Ag2Cu2TiSe4 (I-42m)

Ag2Cu2TiSe4 was derived from Ag2Cu2TiS4 (I-42m; itself a constructed crystal) by replacing S by Se.

We optimised the atoms and lattice with plane-wave HSE06 in our DFT code, keeping the symmetry. For comparison we relaxed it with r2SCAN (our DFT code), r2SCAN+SOC (our DFT code) and the machine-learned potential MACE-MPA-0.

Computing times, on virtual CPUs of a shared AMD EPYC server
Method | k-points | One run
HSE06 (our DFT code) | 4×4×4 | 1.9 min on 2 CPUs
r2SCAN (our DFT code) | 7×7×7 | 2.2 min on 1 CPU
MS-PBEl (VASP) | 7×7×7 | not given
r2SCAN+SOC (our DFT code) | 7×7×7 | 2.6 min on 2 CPUs
PBE0 (our DFT code) | 3×3×3 | 1.8 min on 1 CPU
MACE-MPA-0 | n/a | under 1 s on 1 CPU
One run is the wall time to compute the 9-atom cell from scratch, at fixed geometry with those k-points, plus any analysis of its bands, orbitals and charges, which differs between methods. Semilocal runs correct the energies, forces and stresses of HSE06 (our DFT code) and PBE0 (our DFT code) for a coarse k-mesh, and a single run's time leaves them out.

The crystal is tetragonal (I-42m). Its primitive cell in extended XYZ format, in Å:
9
Lattice="-2.8964 2.8964 6.1549 2.8964 -2.8964 6.1549 2.8964 2.8964 -6.1549" pbc="T T T"
Se -1.471 1.471 7.488
Se 1.471 1.471 4.822
Se 1.471 -1.471 7.488
Se 1.425 1.425 -1.333
Ti 0 0 0
Cu 2.896 0 0
Cu 0 2.896 0
Ag 0 0 3.054
Ag 0 0 9.256

Property | HSE06 | r2SCAN | r2SCAN+SOC | MACE-MPA-0
Band gap (eV) | 2.17 | 1.50 | 1.48 | n/a
Formation energy (eV/atom) | −0.626 | −0.567 | −0.565 | −0.478
Volume per atom (Å³) | 22.95 | 22.43 | 22.42 | 23.17
Bulk modulus (GPa) | n/a | n/a | n/a | 48
Harmonic-mean electron mass (m_e) | n/a | 1.274 | 1.279 | n/a
Harmonic-mean hole mass (m_e) | n/a | 0.82 | 0.78 | n/a
Shear modulus (GPa) | n/a | n/a | n/a | 16
Debye temperature from elasticity (K) | n/a | n/a | n/a | 200
Highest TO phonon at Γ (cm⁻¹) | 330 | 326 | n/a | 283

In HSE06 the gap is indirect. PBEsol in our DFT code disagrees on the harmonic-mean electron mass, giving 0.615 m_e. MS-PBEl in the program VASP disagrees on the harmonic-mean electron mass, giving 0.816 m_e.

At 0 K, HSE06 finds no imaginary vibration at the zone centre.